Relaxed structures: Fm-3m ThGe(100) on Fm-3m TiC(100)

1 cell of ThGe(100) on 2 of TiC(100), with [01-1] along [001]; the film is strained by +0.7% and +0.7% in the plane and +0.1% along its normal. The learned potential PET-MAD placed the film on the substrate, for up to three pairs of terminations. DFT then relaxed up to 6 Å on each side of the interface, with the rest of the substrate held and the rest of the film rigid, and the same atoms of each slab alone.

The interface (12 C, 4 Ge, 4 Th and 12 Ti atoms), relaxed in r2SCAN+rVV10:
32
Lattice="3.0589 3.0589 0 -3.0589 3.0589 0 0 0 35.84" pbc="T T F"
C -0.001 3.059 6.74
C 3.058 3.059 6.74
Ti 1.528 1.53 6.841
Ti 1.528 4.589 6.841
Ti -0.001 0.002 8.93
C 1.528 1.529 8.914
Ti -0.001 3.061 8.93
C 1.528 4.588 8.914
Ti -1.53 1.532 11.075
Ti 1.528 1.532 11.075
C 0 3.058 11.067
C 3.058 3.058 11.067
Ti -0.001 0.001 13.215
C -1.53 1.531 13.246
C 1.529 1.531 13.237
Ti -0.001 3.06 13.215
Ti -1.53 1.531 15.336
C 0 0.001 15.407
Ti 1.529 1.531 15.363
C -0.001 3.06 15.407
Ti 0 0.001 17.456
C 1.529 1.531 17.536
Ti -0.001 3.06 17.456
C -1.53 1.531 17.678
Ge 1.529 1.53 19.6
Th -1.53 1.531 20.15
Ge -1.53 1.538 23.103
Th 1.528 1.536 23.067
Th -1.529 1.538 26.068
Ge 1.526 1.54 26.084
Th 1.528 1.537 29.01
Ge -1.528 1.54 29.176

The strained slab of Fm-3m ThGe(100) alone (4 Ge and 4 Th atoms), relaxed in r2SCAN+rVV10:
8
Lattice="3.0589 3.0589 0 -3.0589 3.0589 0 0 0 22.4" pbc="T T F"
Ge 1.53 1.545 6.63
Th -1.529 1.544 6.734
Ge -1.529 1.544 9.681
Th 1.53 1.544 9.674
Th -1.527 1.543 12.693
Ge 1.527 1.546 12.708
Th 1.53 1.542 15.635
Ge -1.526 1.545 15.801
